Relaxed structures from a DFT study of EtSH adsorbed on TiN(111), with a full layer of NH in the places of the next N

They can include metastable forms and reference structures, such as a clean host or a free molecule. Learned potentials proposed many of the starting structures, and made any amorphous part.

A slab (C2H18N48O12STi48), relaxed in r2SCAN+rVV10 with the first 48 atoms held:
129
Lattice="10.3475 0 0 -5.1737 8.9612 0 0 0 31" pbc="T T F"
O 1.725 0 5
O 6.898 0 5
O -0.862 1.494 5
O 4.311 1.494 5
O 1.725 2.987 5
O 6.898 2.987 5
O -0.862 4.481 5
O 4.311 4.481 5
O -3.449 5.974 5
O 1.725 5.974 5
O -0.862 7.468 5
O 4.311 7.468 5
Ti 3.449 0 5.95
Ti 8.623 0 5.95
Ti 0.862 1.494 5.95
Ti 6.036 1.494 5.95
Ti -1.725 2.987 5.95
Ti 3.449 2.987 5.95
Ti 0.862 4.481 5.95
Ti 6.036 4.481 5.95
Ti -1.725 5.974 5.95
Ti 3.449 5.974 5.95
Ti -4.311 7.468 5.95
Ti 0.862 7.468 5.95
N 0 0 7.17
N 5.174 0 7.17
N 2.587 1.494 7.17
N 7.761 1.494 7.17
N 0 2.987 7.17
N 5.174 2.987 7.17
N -2.587 4.481 7.17
N 2.587 4.481 7.17
N 0 5.974 7.17
N 5.174 5.974 7.17
N -2.587 7.468 7.17
N 2.587 7.468 7.17
Ti 1.725 0 8.389
Ti 6.898 0 8.389
Ti -0.862 1.494 8.389
Ti 4.311 1.494 8.389
Ti 1.725 2.987 8.389
Ti 6.898 2.987 8.389
Ti -0.862 4.481 8.389
Ti 4.311 4.481 8.389
Ti -3.449 5.974 8.389
Ti 1.725 5.974 8.389
Ti -0.862 7.468 8.389
Ti 4.311 7.468 8.389
N 3.45 0.001 9.61
N 8.623 0 9.612
N 0.862 1.494 9.612
N 6.037 1.493 9.611
N -1.724 2.986 9.612
N 3.449 2.987 9.61
N 0.862 4.48 9.61
N 6.036 4.481 9.609
N -1.724 5.974 9.61
N 3.449 5.975 9.61
N -4.312 7.469 9.61
N 0.863 7.468 9.611
Ti -0.002 0.002 10.839
Ti 5.173 0.001 10.837
Ti 2.59 1.494 10.834
Ti 7.762 1.492 10.841
Ti 0.001 2.988 10.839
Ti 5.175 2.99 10.833
Ti -2.588 4.483 10.832
Ti 2.586 4.481 10.832
Ti -0.001 5.973 10.833
Ti 5.174 5.974 10.832
Ti -2.584 7.469 10.831
Ti 2.587 7.47 10.838
N 1.726 0.002 12.048
N 6.897 2.989 12.049
N 4.312 4.48 12.049
N -3.448 5.973 12.048
N 1.724 5.974 12.049
N 6.901 0 12.058
N 4.31 1.494 12.051
N 9.484 1.491 12.059
N 1.725 2.987 12.052
N -0.862 4.483 12.05
N -0.863 7.468 12.051
N 4.309 7.47 12.053
Ti 3.444 0.001 13.288
Ti 8.626 0.005 13.315
Ti 0.86 1.499 13.289
Ti 6.032 1.496 13.28
Ti -1.72 2.995 13.278
Ti 3.448 2.989 13.282
Ti 0.87 4.49 13.286
Ti 6.04 4.481 13.286
Ti -1.721 5.979 13.284
Ti 3.458 5.976 13.277
Ti -4.309 7.464 13.268
Ti 0.864 7.475 13.281
N 5.177 5.972 14.348
N 5.171 0.001 14.354
N 2.584 1.492 14.359
N 7.757 1.501 14.357
N 0.001 2.994 14.352
N 5.174 2.987 14.357
N -2.586 4.48 14.357
N 2.589 4.484 14.356
N 0.003 5.976 14.357
N -2.591 7.468 14.355
N 2.587 7.463 14.362
N -5.169 8.959 14.356
H 2.59 1.483 15.374
H 7.698 1.592 15.365
H -0.009 3.01 15.366
H 5.155 2.991 15.371
H 2.6 4.482 15.37
H 7.749 4.492 15.372
H -0.01 5.97 15.371
H 5.174 5.981 15.363
H 2.542 7.333 15.367
H -2.632 7.454 15.369
H -5.052 8.87 15.36
H -0.015 8.948 15.368
H 8.439 0.029 16.472
H 0.072 1.448 17.032
C 8.809 0.087 17.498
H 8.92 2.239 17.54
C -0.775 1.379 17.717
S 4.662 7.55 17.66
H 7.954 0.001 18.169
H -0.394 1.448 18.738
H 4.988 7.715 18.954

A slab (C2H18N48O12STi48), relaxed in r2SCAN+rVV10 with the first 48 atoms held:
129
Lattice="10.3475 0 0 -5.1737 8.9612 0 0 0 31" pbc="T T F"
O 1.725 0 5
O 6.898 0 5
O -0.862 1.494 5
O 4.311 1.494 5
O 1.725 2.987 5
O 6.898 2.987 5
O -0.862 4.481 5
O 4.311 4.481 5
O -3.449 5.974 5
O 1.725 5.974 5
O -0.862 7.468 5
O 4.311 7.468 5
Ti 3.449 0 5.95
Ti 8.623 0 5.95
Ti 0.862 1.494 5.95
Ti 6.036 1.494 5.95
Ti -1.725 2.987 5.95
Ti 3.449 2.987 5.95
Ti 0.862 4.481 5.95
Ti 6.036 4.481 5.95
Ti -1.725 5.974 5.95
Ti 3.449 5.974 5.95
Ti -4.311 7.468 5.95
Ti 0.862 7.468 5.95
N 0 0 7.17
N 5.174 0 7.17
N 2.587 1.494 7.17
N 7.761 1.494 7.17
N 0 2.987 7.17
N 5.174 2.987 7.17
N -2.587 4.481 7.17
N 2.587 4.481 7.17
N 0 5.974 7.17
N 5.174 5.974 7.17
N -2.587 7.468 7.17
N 2.587 7.468 7.17
Ti 1.725 0 8.389
Ti 6.898 0 8.389
Ti -0.862 1.494 8.389
Ti 4.311 1.494 8.389
Ti 1.725 2.987 8.389
Ti 6.898 2.987 8.389
Ti -0.862 4.481 8.389
Ti 4.311 4.481 8.389
Ti -3.449 5.974 8.389
Ti 1.725 5.974 8.389
Ti -0.862 7.468 8.389
Ti 4.311 7.468 8.389
N 3.448 0 9.612
N 8.623 0 9.611
N 0.863 1.493 9.612
N 6.036 1.494 9.61
N -1.724 2.987 9.609
N 3.449 2.986 9.611
N 0.862 4.48 9.61
N 6.036 4.481 9.61
N -1.725 5.975 9.611
N 3.45 5.975 9.61
N -4.311 7.468 9.612
N 0.862 7.468 9.61
Ti 0.002 -0.001 10.841
Ti 5.176 0.001 10.834
Ti 2.587 1.494 10.841
Ti 7.761 1.496 10.833
Ti -0.001 2.99 10.834
Ti 5.174 2.988 10.832
Ti -2.587 4.48 10.832
Ti 2.586 4.481 10.833
Ti 0.002 5.976 10.831
Ti 5.173 5.975 10.836
Ti -2.589 7.469 10.84
Ti 2.586 7.468 10.834
N 6.897 0 12.049
N 6.899 2.987 12.05
N -0.862 4.48 12.048
N 4.311 4.481 12.049
N 1.724 5.975 12.05
N -0.861 7.469 12.05
N -0.862 1.496 12.05
N 4.312 1.493 12.052
N 1.724 2.988 12.052
N 6.896 5.976 12.051
N 4.314 7.467 12.054
N -3.45 8.96 12.062
Ti 3.449 0.003 13.294
Ti 8.615 0.003 13.272
Ti 0.865 1.498 13.29
Ti 6.035 1.498 13.283
Ti -1.723 2.987 13.287
Ti 3.456 2.998 13.283
Ti 0.868 4.482 13.281
Ti 6.044 4.485 13.278
Ti -1.719 5.971 13.271
Ti 3.451 5.982 13.281
Ti -4.31 7.473 13.307
Ti 0.861 7.468 13.286
N 5.173 0 14.36
N 10.341 0.003 14.359
N 2.591 1.5 14.352
N 7.761 1.492 14.355
N 0.001 2.987 14.359
N 5.175 2.991 14.355
N -2.584 4.481 14.353
N 2.59 4.483 14.356
N -0.001 5.973 14.354
N 5.174 5.973 14.362
N -2.579 7.464 14.354
N 2.585 7.47 14.353
H 10.207 0.058 15.362
H 2.598 1.534 15.365
H 7.748 1.486 15.37
H -0.022 3.024 15.373
H 5.181 2.984 15.37
H 2.578 4.481 15.37
H 7.751 4.494 15.368
H 5.133 5.866 15.37
H -0.015 5.959 15.368
H -2.52 7.35 15.361
H 2.587 7.46 15.368
H 0.02 8.949 15.374
H -4.337 7.582 16.367
H 0.823 1.381 16.767
H -2.256 8.96 16.974
C 1.344 1.293 17.722
S -3.994 7.452 17.665
C 2.17 0.02 17.77
H 1.989 2.17 17.834
H 0.602 1.307 18.52
H -2.472 8.894 18.719

A slab (C2H18N48O12STi48), relaxed in r2SCAN+rVV10 with the first 48 atoms held:
129
Lattice="10.3475 0 0 -5.1737 8.9612 0 0 0 31" pbc="T T F"
O 1.725 0 5
O 6.898 0 5
O -0.862 1.494 5
O 4.311 1.494 5
O 1.725 2.987 5
O 6.898 2.987 5
O -0.862 4.481 5
O 4.311 4.481 5
O -3.449 5.974 5
O 1.725 5.974 5
O -0.862 7.468 5
O 4.311 7.468 5
Ti 3.449 0 5.95
Ti 8.623 0 5.95
Ti 0.862 1.494 5.95
Ti 6.036 1.494 5.95
Ti -1.725 2.987 5.95
Ti 3.449 2.987 5.95
Ti 0.862 4.481 5.95
Ti 6.036 4.481 5.95
Ti -1.725 5.974 5.95
Ti 3.449 5.974 5.95
Ti -4.311 7.468 5.95
Ti 0.862 7.468 5.95
N 0 0 7.17
N 5.174 0 7.17
N 2.587 1.494 7.17
N 7.761 1.494 7.17
N 0 2.987 7.17
N 5.174 2.987 7.17
N -2.587 4.481 7.17
N 2.587 4.481 7.17
N 0 5.974 7.17
N 5.174 5.974 7.17
N -2.587 7.468 7.17
N 2.587 7.468 7.17
Ti 1.725 0 8.389
Ti 6.898 0 8.389
Ti -0.862 1.494 8.389
Ti 4.311 1.494 8.389
Ti 1.725 2.987 8.389
Ti 6.898 2.987 8.389
Ti -0.862 4.481 8.389
Ti 4.311 4.481 8.389
Ti -3.449 5.974 8.389
Ti 1.725 5.974 8.389
Ti -0.862 7.468 8.389
Ti 4.311 7.468 8.389
N 3.45 -0.001 9.612
N 8.623 0 9.61
N 0.863 1.493 9.61
N 6.036 1.493 9.611
N -1.725 2.988 9.61
N 3.45 2.987 9.61
N 0.862 4.481 9.611
N 6.037 4.481 9.611
N -1.724 5.975 9.612
N 3.449 5.975 9.61
N -4.311 7.468 9.611
N 0.862 7.468 9.611
Ti -0.001 0.003 10.832
Ti 5.174 -0.001 10.839
Ti 2.585 1.498 10.833
Ti 7.762 1.495 10.832
Ti 0.001 2.986 10.831
Ti 5.174 2.988 10.833
Ti -2.588 4.48 10.837
Ti 2.588 4.481 10.831
Ti 0 5.977 10.839
Ti 5.173 5.974 10.835
Ti -2.585 7.467 10.841
Ti 2.59 7.468 10.835
N 1.724 0.003 12.049
N 4.311 1.495 12.049
N 1.726 2.986 12.049
N 4.31 7.468 12.05
N -0.861 1.494 12.051
N 6.899 2.989 12.05
N -0.863 4.481 12.05
N 4.313 4.481 12.051
N -3.448 5.972 12.055
N 1.726 5.976 12.05
N -0.861 7.466 12.062
N 1.725 8.96 12.052
Ti 3.456 0.007 13.285
Ti 8.621 0.003 13.283
Ti 0.867 1.492 13.288
Ti 6.045 1.505 13.277
Ti -1.716 2.989 13.28
Ti 3.456 2.99 13.283
Ti 0.869 4.476 13.269
Ti 6.041 4.489 13.291
Ti -1.721 5.98 13.303
Ti 3.445 5.976 13.283
Ti 0.86 7.473 13.299
Ti 6.028 7.47 13.272
N -2.589 7.473 14.348
N 5.178 0.01 14.352
N 2.59 1.492 14.36
N 7.763 1.496 14.354
N 0.003 2.988 14.354
N 5.176 2.988 14.357
N -2.583 4.48 14.361
N 2.586 4.48 14.354
N 0.004 5.969 14.36
N 5.173 5.977 14.354
N 2.587 7.468 14.36
N -5.171 8.959 14.357
H -2.724 7.517 15.349
H 5.183 0.083 15.364
H 2.602 1.502 15.374
H 7.751 1.483 15.368
H 0.001 2.978 15.369
H 5.171 2.971 15.371
H 7.784 4.417 15.374
H 2.577 4.464 15.368
H 0.066 5.825 15.362
H 5.131 5.97 15.368
H 2.578 7.461 15.375
H 5.145 8.952 15.371
H -0.903 7.342 16.271
H -3.275 6.03 16.747
H -2.994 8.493 17.301
S -0.795 7.563 17.598
C -3.344 6.4 17.773
C -2.582 7.705 17.935
H 5.945 6.546 18.009
H -2.944 5.633 18.437
H -2.637 8.064 18.964

A slab (C2H18N48O12STi48), relaxed in rev-vdW-DF2 with the first 48 atoms held:
129
Lattice="10.362 0 0 -5.181 8.9737 0 0 0 31.0434" pbc="T T F"
O 1.727 0 5.007
O 6.908 0 5.007
O -0.863 1.496 5.007
O 4.317 1.496 5.007
O 1.727 2.991 5.007
O 6.908 2.991 5.007
O -0.863 4.487 5.007
O 4.317 4.487 5.007
O -3.454 5.982 5.007
O 1.727 5.982 5.007
O -0.863 7.479 5.007
O 4.317 7.479 5.007
Ti 3.454 0 5.958
Ti 8.635 0 5.958
Ti 0.863 1.496 5.958
Ti 6.045 1.496 5.958
Ti -1.727 2.991 5.958
Ti 3.454 2.991 5.958
Ti 0.863 4.487 5.958
Ti 6.045 4.487 5.958
Ti -1.727 5.982 5.958
Ti 3.454 5.982 5.958
Ti -4.317 7.479 5.958
Ti 0.863 7.479 5.958
N 0 0 7.18
N 5.181 0 7.18
N 2.591 1.496 7.18
N 7.772 1.496 7.18
N 0 2.991 7.18
N 5.181 2.991 7.18
N -2.591 4.487 7.18
N 2.591 4.487 7.18
N 0 5.982 7.18
N 5.181 5.982 7.18
N -2.591 7.479 7.18
N 2.591 7.479 7.18
Ti 1.727 0 8.401
Ti 6.908 0 8.401
Ti -0.863 1.496 8.401
Ti 4.317 1.496 8.401
Ti 1.727 2.991 8.401
Ti 6.908 2.991 8.401
Ti -0.863 4.487 8.401
Ti 4.317 4.487 8.401
Ti -3.454 5.982 8.401
Ti 1.727 5.982 8.401
Ti -0.863 7.479 8.401
Ti 4.317 7.479 8.401
N 3.454 0 9.625
N 8.636 0.001 9.623
N 0.864 1.496 9.623
N 6.045 1.497 9.622
N -1.727 2.993 9.624
N 3.454 2.992 9.622
N 0.863 4.488 9.624
N 6.045 4.488 9.624
N -1.727 5.984 9.625
N 3.454 5.983 9.623
N -4.316 7.478 9.624
N 0.863 7.478 9.624
Ti 0 0.003 10.849
Ti 5.183 0.003 10.85
Ti 2.59 1.5 10.848
Ti 7.772 1.495 10.847
Ti 5.18 2.99 10.847
Ti 2.592 4.488 10.847
Ti 2.593 7.48 10.848
Ti 0.001 2.992 10.85
Ti -2.59 4.49 10.856
Ti 0.001 5.985 10.855
Ti 5.182 5.985 10.852
Ti -2.59 7.479 10.857
N 1.726 0.001 12.066
N 6.909 0.002 12.066
N -0.862 1.495 12.066
N 4.318 1.498 12.066
N 1.728 2.991 12.067
N 6.908 2.991 12.063
N -0.864 4.49 12.072
N 4.317 4.487 12.064
N -3.452 5.985 12.076
N 1.727 5.983 12.065
N -0.864 7.476 12.072
N 4.318 7.48 12.067
Ti 3.463 0.008 13.289
Ti 8.637 0.002 13.298
Ti 0.871 1.491 13.3
Ti 6.051 1.507 13.297
Ti -1.719 2.991 13.294
Ti 3.458 2.995 13.299
Ti 0.865 4.484 13.297
Ti 6.042 4.493 13.294
Ti -1.728 5.984 13.329
Ti 3.444 5.986 13.291
Ti 0.864 7.487 13.297
Ti 6.041 7.476 13.304
N 5.183 0.004 14.379
N 2.594 1.493 14.383
N 7.773 1.499 14.382
N 0.003 2.989 14.38
N 5.184 2.995 14.383
N 2.59 4.489 14.382
N 7.772 4.478 14.377
N 0.005 5.983 14.38
N 5.176 5.981 14.38
N -2.591 7.482 14.386
N 2.589 7.479 14.382
N -5.179 8.972 14.386
H 5.203 0.035 15.402
H 2.596 1.497 15.407
H 7.769 1.492 15.406
H 0.003 2.961 15.404
H 5.191 3.002 15.407
H 7.7 4.37 15.393
H 2.592 4.475 15.406
H 0.065 5.983 15.4
H 5.082 5.952 15.399
H 2.589 7.476 15.406
H -2.603 7.622 15.399
H 5.171 8.966 15.41
H -3.33 6.067 16.45
H -0.95 7.449 16.866
H -1.068 4.922 17.021
S 7.097 5.635 17.737
C -1.434 5.565 17.837
C -0.76 6.93 17.817
H 0.332 6.821 17.928
H -1.129 7.564 18.635
H -1.236 5.04 18.782

A slab (C2H18N48O12STi48), relaxed in vdW-DF2 with the first 48 atoms held:
129
Lattice="10.6041 0 0 -5.3021 9.1834 0 0 0 31.7688" pbc="T T F"
O 1.768 0 5.124
O 7.069 0 5.124
O -0.883 1.531 5.124
O 4.418 1.531 5.124
O 1.768 3.061 5.124
O 7.069 3.061 5.124
O -0.883 4.592 5.124
O 4.418 4.592 5.124
O -3.535 6.122 5.124
O 1.768 6.122 5.124
O -0.883 7.653 5.124
O 4.418 7.653 5.124
Ti 3.534 0 6.098
Ti 8.837 0 6.098
Ti 0.883 1.531 6.098
Ti 6.186 1.531 6.098
Ti -1.768 3.061 6.098
Ti 3.534 3.061 6.098
Ti 0.883 4.592 6.098
Ti 6.186 4.592 6.098
Ti -1.768 6.122 6.098
Ti 3.534 6.122 6.098
Ti -4.418 7.653 6.098
Ti 0.883 7.653 6.098
N 0 0 7.348
N 5.302 0 7.348
N 2.651 1.531 7.348
N 7.953 1.531 7.348
N 0 3.061 7.348
N 5.302 3.061 7.348
N -2.651 4.592 7.348
N 2.651 4.592 7.348
N 0 6.122 7.348
N 5.302 6.122 7.348
N -2.651 7.653 7.348
N 2.651 7.653 7.348
Ti 1.768 0 8.597
Ti 7.069 0 8.597
Ti -0.883 1.531 8.597
Ti 4.418 1.531 8.597
Ti 1.768 3.061 8.597
Ti 7.069 3.061 8.597
Ti -0.883 4.592 8.597
Ti 4.418 4.592 8.597
Ti -3.535 6.122 8.597
Ti 1.768 6.122 8.597
Ti -0.883 7.653 8.597
Ti 4.418 7.653 8.597
N 3.535 0 9.848
N 8.837 0.001 9.847
N 0.884 1.531 9.847
N 6.186 1.531 9.846
N -1.767 3.062 9.848
N 3.535 3.062 9.847
N 0.883 4.592 9.848
N 6.186 4.592 9.848
N -1.767 6.123 9.849
N 3.535 6.123 9.847
N -4.418 7.653 9.848
N 0.884 7.653 9.848
Ti 0.001 0.003 11.102
Ti 5.304 0.003 11.102
Ti 2.65 1.534 11.102
Ti 7.953 1.53 11.1
Ti 0 3.061 11.103
Ti 5.301 3.059 11.1
Ti -2.65 4.594 11.107
Ti 2.653 4.593 11.101
Ti 0 6.125 11.107
Ti 5.303 6.125 11.103
Ti -2.651 7.654 11.108
Ti 2.654 7.654 11.101
N 1.766 0.001 12.345
N 7.07 0.001 12.345
N -0.883 1.53 12.345
N 4.419 1.532 12.345
N 1.768 3.061 12.346
N 7.069 3.059 12.342
N -0.884 4.593 12.349
N 4.418 4.591 12.343
N 1.768 6.122 12.344
N -0.884 7.652 12.349
N 4.418 7.654 12.346
N -3.534 6.123 12.351
Ti 3.542 0.005 13.607
Ti 8.838 0.004 13.614
Ti 0.89 1.527 13.616
Ti 6.191 1.541 13.615
Ti -1.761 3.062 13.612
Ti 3.538 3.064 13.616
Ti 0.885 4.59 13.612
Ti 6.184 4.597 13.607
Ti -1.767 6.122 13.636
Ti 3.528 6.126 13.611
Ti 0.884 7.661 13.611
Ti 6.183 7.652 13.618
N 5.304 0.002 14.693
N 2.653 1.529 14.696
N 7.954 1.533 14.695
N 0.002 3.059 14.694
N 5.304 3.064 14.695
N 2.651 4.593 14.695
N 7.953 4.586 14.69
N 0.004 6.123 14.692
N 5.298 6.121 14.693
N -2.651 7.655 14.697
N 2.649 7.653 14.695
N -5.301 9.182 14.698
H 5.313 0.017 15.712
H 2.655 1.528 15.715
H 7.95 1.531 15.715
H 0.002 3.041 15.714
H 5.312 3.07 15.715
H 7.893 4.518 15.705
H 2.653 4.585 15.715
H 0.051 6.126 15.708
H 5.251 6.098 15.711
H -2.66 7.73 15.713
H 2.65 7.653 15.715
H 5.294 9.18 15.717
H -3.435 6.236 17.075
H -1.074 5.074 17.377
H -1.036 7.615 17.352
C -1.391 5.657 18.244
C -0.754 7.053 18.245
S -3.253 5.669 18.289
H 0.338 6.967 18.256
H -1.112 5.099 19.139
H -1.064 7.624 19.122
